Relaxed structures from a DFT study of one added water molecule (whole or as two hydroxyls) in amorphous In-Zn oxide (In:Zn = 1:2)

They can include metastable forms and reference structures, such as a clean host or a free molecule. Learned potentials proposed many of the starting structures, and made any amorphous part.

A periodic cell (H2In24O85Zn48), relaxed in r2SCAN:
159
Lattice="12.459 0 0 0 12.459 0 0 0 12.459" pbc="T T T"
O 5.803 1.412 0.064
In 5.399 3.577 0.244
Zn 1.666 4.033 0.176
In 12.246 6.8 0.18
O 8.106 12.123 0.195
Zn 1.627 10.775 0.307
Zn 11.981 1.926 0.367
Zn 8.314 2.102 0.394
O 10.197 2.987 0.644
Zn 2.889 1.577 0.741
O 8.308 6.879 0.843
Zn 4.791 9.384 0.753
Zn 8.22 9.01 0.9
O 7.397 3.792 0.983
In 9.26 4.924 0.978
Zn 11.504 9.449 1.092
O 5.231 11.254 1.202
In 9.979 12.196 1.153
O 12.428 11.11 1.268
O 1.276 2.499 1.381
O 11.23 5.525 1.421
O 2.902 9.775 1.436
Zn 6.702 0.124 1.526
In 6.207 6.749 1.483
O 9.663 10.091 1.586
O 6.43 8.794 1.799
O 3.904 6.929 1.908
O 0.225 8.048 1.904
O 11.461 0.966 2.068
O 8.669 1.301 2.235
Zn 2.209 8.124 2.256
O 4.982 3.733 2.43
O 3.469 1.026 2.579
In 3.681 11.399 2.645
In 10.334 2.635 2.79
Zn 3.701 5.203 2.838
Zn 6.972 4.038 2.929
Zn 12.186 5.222 3.033
O 9.084 4.457 3.125
O 1.739 4.968 3.078
In 0.099 11.959 3.155
O 6.87 6.031 3.309
In 1.502 2.798 3.384
O 6.37 0.416 3.496
Zn 9.238 10.069 3.47
Zn 11.595 8.143 3.653
Zn 6.261 9.211 3.651
In 4.936 2.028 3.838
Zn 8.752 6.441 3.787
O 11.973 3.428 3.86
O 9.975 11.845 3.862
O 2.008 11.263 3.979
O 9.574 8.171 4.092
O 11.965 10.036 4.125
O 2.116 8.117 4.247
O 4.713 10.408 4.156
In 8.367 0.685 4.305
O 0.791 1.083 4.511
O 12.116 6.497 4.549
O 7.598 10.239 4.592
O 3.142 2.948 4.714
Zn 1.855 6.166 4.664
O 6.757 3.131 4.812
H 3.382 3.906 4.849
O 3.897 5.485 4.843
Zn 5.721 6.157 4.846
Zn 3.8 8.784 4.84
O 9.727 2.208 4.936
Zn 1.234 9.759 4.999
Zn 8.667 3.825 5.082
O 5.596 8.069 5.123
Zn 2.5 0.279 5.205
Zn 10.963 11.141 5.388
In 5.971 11.633 5.411
O 4.486 0.77 5.575
O 8.986 5.661 5.613
In 11.761 2.064 5.756
Zn 8.567 8.974 5.782
O 7.667 0.208 6.244
In 10.997 5.929 6.215
O 6.195 5.586 6.627
O 1.846 5.763 6.612
O 11.445 0.055 6.66
Zn 6.194 3.661 6.685
O 11.511 3.97 6.708
O 9.943 10.057 6.662
Zn 3.882 5.285 6.849
O 3.369 8.796 6.784
O 0.821 9.754 6.899
O 2.545 12.289 7.124
In 5.487 8.403 7.236
O 5.369 10.645 7.215
O 0.863 2.165 7.324
Zn 1.035 4.135 7.287
In 1.532 7.762 7.272
O 7.669 8.144 7.251
O 11.847 7.416 7.491
Zn 3.282 10.569 7.548
Zn 0.679 0.083 7.611
In 4.009 1.425 7.574
O 4.428 3.509 7.593
In 7.969 6.068 7.559
Zn 11.506 9.37 7.621
Zn 7.651 1.535 7.697
O 7.913 3.55 7.931
Zn 10.051 3.524 8.048
In 9.67 11.688 7.975
O 9.873 5.517 8.168
O 4.38 6.683 8.179
O 9.383 1.163 8.468
O 5.949 1.04 8.598
H 3.563 7.027 8.601
Zn 6.248 11.553 8.678
Zn 7.938 8.99 9.092
O 1.721 4.221 9.155
Zn 11.046 6.679 9.161
O 11.114 10.6 9.204
O 8.057 10.946 9.166
O 1.901 7.634 9.296
O 5.928 8.64 9.303
O 3.133 1.681 9.473
In 0.671 2.411 9.533
O 9.671 8.059 9.535
O 3.122 10.599 9.546
O 0.714 0.304 9.578
O 11.013 2.946 9.591
O 7.314 6.135 9.727
In 3.742 3.672 9.892
In 7.767 4.085 10.114
Zn 1.775 9.305 10.077
Zn 1.602 5.913 10.218
Zn 2.577 12.404 10.164
Zn 9.916 1.449 10.338
In 5.375 6.787 10.285
Zn 4.734 9.776 10.35
Zn 6.282 1.498 10.531
O 5.78 3.474 10.509
O 3.617 5.676 10.522
Zn 10.89 9.269 10.543
O 12.059 6.011 10.618
O 5.736 11.447 10.654
Zn 12.03 11.686 10.68
O 8.169 2.16 10.888
Zn 11.183 4.249 11.045
In 8.794 7.142 11.22
Zn 7.637 11 11.182
O 9.352 5.062 11.264
O 0.545 10.053 11.265
O 0.317 3.132 11.505
O 7.854 9.062 11.459
O 4.393 8.316 11.645
O 10.9 0.419 11.698
O 3.399 3.19 12.12
O 10.777 8.245 12.124
O 2.741 12.349 12.145
Zn 4.704 12.274 12.088
O 5.525 5.753 12.318
O 1.677 5.956 12.403
Zn 3.546 6.528 12.42

A periodic cell (H2In24O85Zn48), relaxed in HSE06:
159
Lattice="12.459 0 0 0 12.459 0 0 0 12.459" pbc="T T T"
O 5.801 1.419 0.058
In 5.399 3.579 0.239
Zn 1.656 4.019 0.161
In 12.245 6.8 0.186
O 8.102 12.12 0.198
Zn 1.661 10.781 0.305
Zn 11.968 1.911 0.372
Zn 8.299 2.119 0.395
Zn 2.897 1.576 0.749
O 10.19 2.984 0.656
O 8.311 6.864 0.838
Zn 4.796 9.359 0.77
Zn 8.242 8.987 0.905
O 7.389 3.807 0.98
In 9.261 4.917 0.978
Zn 11.528 9.472 1.089
O 5.237 11.236 1.207
In 9.953 12.205 1.161
O 0.02 11.115 1.281
O 1.275 2.485 1.384
O 11.23 5.517 1.403
Zn 6.693 0.119 1.527
In 6.211 6.737 1.477
O 2.918 9.771 1.45
O 9.672 10.106 1.585
O 6.439 8.769 1.81
O 3.904 6.915 1.901
O 0.221 8.045 1.907
O 11.44 0.945 2.078
O 8.661 1.309 2.235
Zn 2.207 8.125 2.264
O 4.979 3.718 2.42
O 3.497 0.998 2.567
In 3.694 11.387 2.65
In 10.324 2.625 2.787
Zn 3.696 5.192 2.841
Zn 6.964 4.04 2.924
Zn 12.169 5.232 3.036
O 9.088 4.461 3.112
O 1.727 4.969 3.085
In 0.123 11.967 3.146
O 6.862 6.032 3.303
In 1.471 2.815 3.376
O 6.367 0.423 3.493
Zn 9.223 10.082 3.468
Zn 11.585 8.164 3.658
Zn 6.253 9.206 3.661
In 4.932 2.019 3.821
O 11.954 3.427 3.846
Zn 8.745 6.447 3.789
O 9.924 11.856 3.875
O 2.017 11.281 3.981
O 9.565 8.184 4.089
O 11.956 10.075 4.125
O 4.714 10.412 4.165
In 8.349 0.71 4.305
O 2.119 8.125 4.255
O 0.779 1.097 4.501
O 12.098 6.508 4.548
O 7.582 10.235 4.599
O 3.132 2.938 4.664
Zn 1.856 6.17 4.664
O 6.763 3.132 4.796
H 3.373 3.885 4.827
O 3.898 5.467 4.841
Zn 5.715 6.159 4.849
O 9.73 2.213 4.929
Zn 3.8 8.794 4.865
Zn 1.226 9.773 4.987
Zn 8.669 3.836 5.058
O 5.588 8.065 5.138
Zn 2.504 0.306 5.199
Zn 10.935 11.182 5.385
In 5.967 11.641 5.407
O 4.493 0.785 5.573
O 8.997 5.669 5.609
In 11.752 2.068 5.753
Zn 8.563 8.998 5.793
O 7.632 0.237 6.216
In 10.995 5.937 6.21
O 6.219 5.573 6.619
O 1.847 5.772 6.614
O 11.456 0.071 6.662
Zn 6.209 3.656 6.68
O 11.504 3.983 6.695
O 9.954 10.068 6.671
Zn 3.888 5.273 6.844
O 3.374 8.803 6.803
O 0.832 9.723 6.886
O 2.557 12.311 7.119
In 5.486 8.415 7.239
O 5.378 10.652 7.212
O 0.828 2.185 7.331
Zn 1.025 4.149 7.297
In 1.544 7.76 7.279
O 7.664 8.144 7.253
O 11.853 7.401 7.488
Zn 0.693 0.125 7.612
In 4.05 1.417 7.578
O 4.437 3.496 7.575
In 7.966 6.081 7.551
Zn 11.521 9.358 7.598
Zn 3.292 10.586 7.552
Zn 7.685 1.509 7.707
O 7.926 3.53 7.942
Zn 10.049 3.559 8.046
In 9.709 11.649 8.025
O 9.857 5.536 8.153
O 4.39 6.679 8.162
O 9.39 1.101 8.499
O 5.97 1.03 8.6
H 3.576 7.015 8.583
Zn 6.27 11.546 8.683
Zn 7.929 8.97 9.104
O 1.713 4.205 9.168
Zn 11.042 6.676 9.156
O 11.145 10.575 9.216
O 8.07 10.921 9.174
O 1.888 7.634 9.295
O 5.918 8.623 9.299
O 3.187 1.675 9.463
In 0.627 2.429 9.533
O 3.121 10.605 9.544
O 0.716 0.338 9.586
O 10.989 2.958 9.59
O 9.665 8.042 9.559
O 7.304 6.129 9.724
In 3.735 3.661 9.9
In 7.753 4.088 10.106
Zn 1.779 9.31 10.071
Zn 1.599 5.915 10.22
Zn 2.58 12.422 10.162
In 5.37 6.78 10.281
Zn 4.729 9.766 10.344
Zn 9.905 1.455 10.354
Zn 6.281 1.514 10.528
O 5.774 3.484 10.509
O 3.627 5.666 10.503
O 12.046 6.013 10.626
Zn 10.883 9.252 10.553
O 5.738 11.426 10.653
Zn 12.052 11.69 10.685
O 8.163 2.18 10.888
Zn 11.172 4.257 11.051
In 8.781 7.124 11.222
Zn 7.627 10.979 11.194
O 9.328 5.058 11.267
O 0.566 10.064 11.273
O 0.298 3.121 11.505
O 7.864 9.042 11.468
O 4.4 8.309 11.643
O 10.894 0.405 11.707
O 3.402 3.197 12.123
O 10.796 8.25 12.142
Zn 4.726 12.259 12.096
O 2.765 12.355 12.137
O 5.525 5.753 12.318
O 1.669 5.954 12.387
Zn 3.547 6.523 12.412

A periodic cell (H2In24O85Zn48), relaxed in r2SCAN:
159
Lattice="12.459 0 0 0 12.459 0 0 0 12.459" pbc="T T T"
O 5.821 1.417 0.005
Zn 3.528 6.694 0.022
Zn 1.689 4.038 0.127
In 12.333 6.823 0.074
In 5.39 3.564 0.198
O 8.102 12.052 0.166
Zn 11.993 1.932 0.342
Zn 1.655 10.81 0.266
Zn 8.325 2.154 0.366
O 10.201 3.004 0.612
Zn 2.906 1.598 0.689
O 8.294 6.869 0.78
Zn 8.232 8.995 0.819
Zn 4.82 9.428 0.751
O 7.378 3.847 0.934
In 9.28 4.942 0.939
Zn 11.533 9.458 1.014
In 9.975 12.19 1.109
O 0 11.112 1.241
O 5.249 11.28 1.178
O 1.306 2.516 1.348
O 11.283 5.526 1.257
O 2.924 9.829 1.413
Zn 6.722 0.139 1.492
In 6.213 6.741 1.484
O 9.685 10.064 1.514
O 6.463 8.794 1.75
O 0.268 8.054 1.81
O 3.921 7.01 1.932
O 11.458 0.966 2.01
O 8.663 1.309 2.164
Zn 2.215 8.213 2.247
O 4.976 3.727 2.38
O 3.527 1.049 2.496
In 10.344 2.636 2.745
In 3.714 11.435 2.652
Zn 3.709 5.201 2.777
Zn 6.969 4.048 2.892
O 1.735 5 2.936
Zn 12.163 5.243 2.908
O 9.106 4.487 3.068
In 0.131 11.979 3.113
O 6.875 6.034 3.306
In 1.484 2.86 3.362
Zn 9.227 10.064 3.393
O 6.377 0.432 3.451
Zn 11.632 8.209 3.604
Zn 6.301 9.204 3.606
In 4.907 2.054 3.829
O 11.952 3.495 3.79
Zn 8.762 6.464 3.751
O 9.965 11.839 3.784
O 9.594 8.191 4.038
O 2.055 11.387 3.994
O 12.037 10.063 4.112
O 4.75 10.378 4.109
In 8.36 0.689 4.247
O 2.107 8.18 4.222
O 0.67 1.118 4.445
O 12.109 6.522 4.409
Zn 1.8 6.223 4.511
O 7.626 10.238 4.559
O 3.899 5.621 4.674
O 3.014 2.745 4.786
O 6.777 3.154 4.756
Zn 3.854 8.715 4.759
O 9.711 2.215 4.868
Zn 5.723 6.154 4.877
Zn 8.687 3.859 5.027
Zn 1.318 9.867 5.018
Zn 2.498 0.564 5.146
O 5.669 8.073 5.096
Zn 10.944 11.148 5.317
In 6.008 11.614 5.371
O 4.615 0.765 5.563
O 9.037 5.689 5.57
In 11.706 2.039 5.726
Zn 8.608 8.98 5.747
Zn 3.403 4.315 5.987
In 11.067 5.934 6.117
O 7.728 0.183 6.202
O 1.741 5.609 6.408
O 11.443 0.025 6.619
O 11.452 3.952 6.636
O 6.324 5.543 6.616
O 10.025 10.006 6.62
Zn 6.247 3.632 6.659
O 3.428 8.823 6.703
O 0.985 9.718 6.924
O 2.54 12.348 7.027
In 1.74 7.618 7.213
O 7.681 8.184 7.232
In 5.497 8.492 7.184
O 5.377 10.687 7.195
O 0.776 2.158 7.325
Zn 0.931 4.11 7.288
H 5.088 5.951 7.333
O 4.431 3.414 7.415
O 11.969 7.387 7.37
Zn 3.129 10.572 7.437
In 8.063 6.129 7.531
Zn 11.644 9.348 7.525
Zn 0.684 0.108 7.57
In 4.125 1.309 7.556
Zn 7.729 1.499 7.653
O 4.344 6.559 7.673
O 7.964 3.517 7.907
In 9.717 11.624 7.947
Zn 10.061 3.561 8.02
O 9.938 5.549 8.132
O 9.424 1.09 8.464
O 6.04 1.025 8.596
H 4.024 6.213 8.586
Zn 6.288 11.532 8.664
O 1.725 4.198 9.122
Zn 11.165 6.718 9.06
Zn 7.946 8.959 9.091
O 11.21 10.587 9.132
O 8.088 10.906 9.15
O 1.741 7.653 9.261
O 5.862 8.589 9.255
O 3.228 1.658 9.418
O 0.738 0.316 9.549
In 0.644 2.41 9.524
O 9.736 8.06 9.464
O 3.081 10.609 9.457
O 11.001 2.96 9.567
O 7.369 6.152 9.702
In 3.789 3.662 9.766
O 3.81 5.753 9.988
Zn 1.695 9.353 9.953
In 7.802 4.087 10.062
Zn 1.674 5.917 10.117
Zn 2.601 12.418 10.119
Zn 9.925 1.439 10.309
Zn 4.658 9.765 10.262
In 5.517 6.856 10.435
Zn 6.32 1.515 10.502
O 5.811 3.495 10.462
Zn 10.967 9.261 10.463
O 12.086 6.002 10.56
O 5.721 11.38 10.62
Zn 12.044 11.7 10.645
O 8.194 2.17 10.872
Zn 11.195 4.266 11.021
O 9.369 5.051 11.227
In 8.919 7.135 11.171
O 0.547 10.068 11.25
Zn 7.622 10.953 11.153
O 7.818 8.982 11.369
O 0.319 3.14 11.484
O 4.404 8.347 11.648
O 10.91 0.418 11.666
O 3.408 3.229 12.009
Zn 4.728 12.268 12.047
O 10.806 8.24 12.05
O 2.764 12.372 12.09
O 1.794 5.963 12.205
O 5.382 5.779 12.329

A periodic cell (H2In24O85Zn48), relaxed in HSE06:
159
Lattice="12.459 0 0 0 12.459 0 0 0 12.459" pbc="T T T"
Zn 3.531 6.683 0.01
Zn 1.678 4.023 0.111
In 12.323 6.818 0.086
In 5.389 3.565 0.193
O 8.096 12.055 0.165
Zn 11.981 1.92 0.347
Zn 1.675 10.815 0.265
Zn 8.308 2.171 0.367
O 10.192 3.005 0.619
Zn 2.911 1.594 0.695
O 8.298 6.861 0.783
Zn 8.245 8.983 0.831
Zn 4.818 9.403 0.764
O 7.367 3.859 0.933
In 9.275 4.937 0.942
Zn 11.547 9.475 1.016
In 9.952 12.201 1.107
O 5.25 11.261 1.182
O 11.276 5.52 1.253
O 0.036 11.115 1.253
O 1.306 2.504 1.352
O 2.933 9.824 1.421
Zn 6.711 0.133 1.491
In 6.218 6.734 1.472
O 9.69 10.084 1.515
O 0.261 8.05 1.812
O 6.466 8.773 1.759
O 3.92 6.997 1.916
O 11.435 0.948 2.012
O 8.659 1.315 2.163
Zn 2.211 8.21 2.251
O 4.967 3.711 2.37
O 3.549 1.02 2.486
In 10.335 2.627 2.74
In 3.719 11.42 2.653
Zn 3.703 5.195 2.776
Zn 6.954 4.052 2.888
Zn 12.156 5.246 2.913
O 1.727 4.993 2.951
O 9.107 4.489 3.056
In 0.137 11.984 3.107
O 6.867 6.038 3.294
O 6.379 0.441 3.446
In 1.462 2.863 3.356
Zn 9.226 10.079 3.397
Zn 11.621 8.218 3.612
Zn 6.291 9.204 3.615
In 4.901 2.041 3.812
O 11.939 3.486 3.772
Zn 8.754 6.469 3.75
O 9.933 11.853 3.802
O 9.586 8.203 4.036
O 2.053 11.398 3.983
O 12.021 10.09 4.112
O 4.746 10.383 4.117
In 8.349 0.71 4.244
O 2.114 8.182 4.225
O 0.654 1.122 4.439
O 12.099 6.526 4.414
Zn 1.802 6.223 4.519
O 7.614 10.238 4.56
O 6.777 3.158 4.742
O 3.904 5.615 4.665
O 3.005 2.733 4.751
Zn 3.853 8.722 4.791
O 9.716 2.221 4.861
Zn 5.722 6.161 4.878
Zn 8.685 3.867 5.002
Zn 1.306 9.871 4.996
Zn 2.501 0.572 5.135
O 5.666 8.075 5.113
Zn 10.93 11.185 5.323
In 6.006 11.624 5.363
O 4.616 0.77 5.552
O 9.047 5.695 5.564
In 11.702 2.045 5.722
Zn 8.604 9.005 5.755
Zn 3.416 4.296 5.96
In 11.061 5.937 6.112
O 7.697 0.211 6.171
O 1.757 5.624 6.421
O 11.454 0.044 6.628
O 11.451 3.963 6.626
O 6.35 5.536 6.606
O 10.031 10.022 6.627
Zn 6.261 3.63 6.654
O 3.434 8.815 6.734
O 0.988 9.688 6.901
O 2.554 12.361 7.023
In 1.734 7.626 7.222
O 7.685 8.184 7.235
In 5.506 8.505 7.19
O 5.39 10.689 7.188
O 0.753 2.182 7.331
Zn 0.929 4.132 7.298
H 5.13 5.946 7.337
O 4.439 3.401 7.385
O 11.961 7.371 7.367
Zn 3.146 10.581 7.444
In 4.158 1.309 7.545
In 8.062 6.142 7.524
Zn 11.649 9.334 7.505
Zn 0.702 0.148 7.569
Zn 7.759 1.475 7.66
O 4.399 6.554 7.683
O 7.97 3.498 7.918
Zn 10.055 3.587 8.014
In 9.756 11.593 7.992
O 9.922 5.561 8.118
O 9.432 1.039 8.488
O 6.059 1.016 8.587
H 4.05 6.199 8.569
Zn 6.31 11.529 8.662
O 1.714 4.179 9.141
Zn 11.156 6.708 9.059
Zn 7.946 8.942 9.106
O 11.24 10.566 9.142
O 8.102 10.887 9.153
O 1.709 7.652 9.26
O 5.862 8.577 9.254
O 3.307 1.645 9.412
In 0.587 2.43 9.521
O 9.738 8.048 9.49
O 3.081 10.611 9.458
O 0.746 0.353 9.556
O 10.971 2.974 9.57
O 7.36 6.152 9.698
In 3.776 3.652 9.78
O 3.809 5.738 9.979
Zn 1.701 9.357 9.952
In 7.786 4.096 10.057
Zn 1.665 5.917 10.124
Zn 2.609 12.438 10.113
Zn 9.905 1.447 10.324
Zn 4.663 9.759 10.258
In 5.506 6.845 10.422
Zn 6.31 1.534 10.49
O 5.802 3.509 10.462
Zn 10.978 9.245 10.475
O 12.07 6.002 10.574
O 5.724 11.37 10.615
Zn 12.064 11.708 10.643
O 8.182 2.194 10.871
Zn 11.177 4.272 11.037
O 9.343 5.055 11.235
In 8.918 7.13 11.184
Zn 7.615 10.941 11.157
O 0.554 10.073 11.254
O 7.834 8.973 11.382
O 0.298 3.129 11.486
O 4.408 8.338 11.639
O 10.903 0.405 11.667
O 3.411 3.235 12.012
O 10.814 8.237 12.068
Zn 4.745 12.255 12.054
O 2.781 12.374 12.081
O 1.781 5.962 12.208
O 5.393 5.781 12.321
O 5.815 1.423 12.456
